Relaxed structures from a DFT study of Zn at the Σ7 (321)[-111] symmetric tilt grain boundary in fcc Cu

They can include metastable forms and reference structures, such as a clean host or a free molecule. Learned potentials proposed many of the starting structures, and made any amorphous part.

A slab (Cu199Zn), relaxed in r2SCAN with the first 32 atoms held:
200
Lattice="8.2576 -3.8621 0 8.2576 7.7243 0 0 0 36.37" pbc="T T F"
Cu 4.974 -0.899 16.291
Cu 11.168 -0.899 16.291
Cu 9.103 2.963 16.291
Cu 15.297 2.963 16.291
Cu 6.921 -2.365 17.173
Cu 4.856 1.497 17.173
Cu 11.05 1.497 17.173
Cu 8.985 5.359 17.173
Cu 0.884 0.216 17.443
Cu 7.078 0.216 17.443
Cu 5.014 4.078 17.443
Cu 11.207 4.078 17.443
Cu 2.869 -1.207 17.562
Cu 9.063 -1.207 17.562
Cu 6.998 2.655 17.562
Cu 13.192 2.655 17.562
Cu 5.237 -0.889 18.631
Cu 11.431 -0.889 18.631
Cu 9.366 2.973 18.631
Cu 15.559 2.973 18.631
Cu 3.312 0.571 19.028
Cu 9.506 0.571 19.028
Cu 7.441 4.433 19.028
Cu 13.635 4.433 19.028
Cu 9.502 -2.153 19.629
Cu 7.438 1.709 19.629
Cu 13.631 1.709 19.629
Cu 11.566 5.571 19.629
Cu 7.442 -0.772 19.793
Cu 5.377 3.09 19.793
Cu 11.571 3.09 19.793
Cu 9.506 6.952 19.793
Cu 9.112 -2.841 6.508
Cu 7.048 1.021 6.508
Cu 13.241 1.021 6.508
Cu 11.176 4.883 6.508
Cu 2.886 -0.374 6.901
Cu 9.079 -0.374 6.901
Cu 7.015 3.488 6.901
Cu 13.208 3.488 6.901
Cu 4.95 -1.746 7.311
Cu 2.886 2.117 7.311
Cu 9.08 2.117 7.311
Cu 7.015 5.979 7.31
Cu 7.003 -3.139 7.755
Cu 4.939 0.723 7.755
Cu 11.132 0.723 7.755
Cu 9.068 4.585 7.755
Cu 6.99 -0.69 8.222
Cu 4.926 3.172 8.222
Cu 11.119 3.172 8.222
Cu 9.055 7.034 8.222
Cu 9.061 -2.032 8.763
Cu 6.996 1.831 8.763
Cu 13.19 1.831 8.763
Cu 11.125 5.692 8.763
Cu 2.886 0.46 9.226
Cu 9.079 0.46 9.226
Cu 7.015 4.322 9.226
Cu 13.208 4.322 9.226
Cu 4.956 -0.92 9.696
Cu 11.149 -0.92 9.696
Cu 9.085 2.943 9.696
Cu 15.278 2.943 9.696
Cu 7.017 -2.303 10.172
Cu 4.952 1.559 10.172
Cu 11.145 1.559 10.172
Cu 9.081 5.421 10.172
Cu 0.828 0.166 10.643
Cu 7.021 0.166 10.643
Cu 4.957 4.028 10.643
Cu 11.15 4.028 10.643
Cu 2.896 -1.209 11.13
Cu 9.089 -1.209 11.13
Cu 7.024 2.653 11.13
Cu 13.218 2.653 11.13
Cu 2.896 1.278 11.598
Cu 9.089 1.278 11.598
Cu 7.025 5.14 11.598
Cu 13.218 5.14 11.598
Cu 4.959 -0.094 12.081
Cu 11.152 -0.094 12.081
Cu 9.088 3.768 12.081
Cu 15.281 3.768 12.081
Cu 7.031 -1.478 12.573
Cu 4.967 2.384 12.573
Cu 11.16 2.384 12.573
Cu 9.095 6.246 12.573
Cu 9.09 -2.877 13.034
Cu 7.025 0.985 13.034
Cu 13.219 0.985 13.034
Cu 11.154 4.847 13.034
Cu 2.896 -0.373 13.524
Cu 9.089 -0.373 13.524
Cu 7.025 3.49 13.523
Cu 13.218 3.489 13.524
Cu 4.97 -1.743 13.963
Cu 2.906 2.119 13.963
Cu 9.099 2.119 13.963
Cu 7.034 5.981 13.963
Cu 7.026 -3.118 14.481
Cu 4.961 0.744 14.481
Cu 11.154 0.744 14.481
Cu 9.09 4.606 14.481
Cu 7.052 -0.683 15.02
Cu 4.987 3.179 15.02
Cu 11.181 3.179 15.02
Cu 9.116 7.041 15.02
Cu 9.081 -2.077 15.371
Cu 7.017 1.786 15.37
Cu 13.21 1.786 15.371
Cu 11.145 5.648 15.371
Cu 2.907 0.518 15.898
Cu 9.1 0.519 15.898
Cu 7.036 4.381 15.898
Cu 13.229 4.381 15.898
Cu 7.444 -3.175 20.477
Cu 5.38 0.687 20.477
Cu 11.573 0.687 20.478
Cu 9.509 4.549 20.478
Cu 5.397 -1.774 20.98
Cu 3.333 2.088 20.98
Cu 9.527 2.088 20.981
Cu 7.462 5.951 20.98
Cu 3.298 -0.412 21.389
Cu 9.492 -0.413 21.39
Cu 7.427 3.449 21.389
Cu 13.62 3.45 21.389
Cu 1.249 0.925 21.917
Cu 7.443 0.925 21.916
Cu 5.378 4.787 21.916
Cu 11.572 4.787 21.916
Cu 7.452 -1.522 22.347
Cu 5.387 2.339 22.347
Cu 11.581 2.34 22.348
Cu 9.517 6.202 22.348
Cu 5.37 -0.14 22.868
Cu 11.562 -0.141 22.866
Cu 9.498 3.721 22.867
Cu 15.691 3.722 22.867
Cu 3.313 1.233 23.335
Cu 9.506 1.232 23.336
Cu 7.442 5.094 23.333
Cu 13.636 5.096 23.337
Cu 9.5 -1.251 23.794
Cu 3.308 -1.25 23.792
Cu 7.435 2.611 23.794
Cu 13.629 2.612 23.794
Cu 1.245 0.122 24.289
Cu 7.439 0.123 24.289
Cu 5.374 3.984 24.288
Cu 11.569 3.985 24.288
Cu 7.44 -2.351 24.763
Cu 5.374 1.512 24.764
Cu 11.567 1.51 24.762
Cu 9.501 5.374 24.76
Cu 5.373 -0.977 25.247
Cu 3.308 2.884 25.246
Cu 9.499 2.884 25.244
Cu 7.436 6.745 25.245
Cu 3.306 0.394 25.723
Cu 9.499 0.393 25.726
Cu 7.435 4.257 25.722
Cu 13.629 4.258 25.725
Cu 9.494 -2.079 26.192
Cu 7.43 1.782 26.195
Cu 13.623 1.784 26.19
Cu 11.553 5.646 26.188
Cu 7.433 -0.697 26.684
Cu 5.37 3.17 26.677
Cu 11.561 3.169 26.674
Cu 9.496 7.03 26.677
Cu 7.427 -3.171 27.142
Cu 5.364 0.689 27.141
Cu 11.56 0.69 27.141
Cu 9.491 4.551 27.139
Cu 5.337 -1.804 27.603
Cu 3.283 2.056 27.606
Cu 9.475 2.058 27.605
Cu 7.408 5.92 27.609
Cu 3.271 -0.463 28.145
Cu 9.474 -0.461 28.144
Cu 7.402 3.403 28.142
Cu 13.594 3.401 28.139
Cu 1.225 0.942 28.616
Cu 7.412 0.961 28.62
Cu 5.352 4.818 28.615
Cu 11.543 4.813 28.611
Cu 5.361 2.349 29.062
Cu 11.556 2.346 29.061
Cu 9.49 6.2 29.061
Zn 7.484 -1.485 29.224
Cu 5.348 -0.143 29.471
Cu 11.558 -0.144 29.466
Cu 9.488 3.712 29.465
Cu 15.679 3.705 29.474
Cu 9.524 1.246 29.862
Cu 3.327 1.252 29.863
Cu 7.458 5.102 29.866
Cu 13.648 5.108 29.863
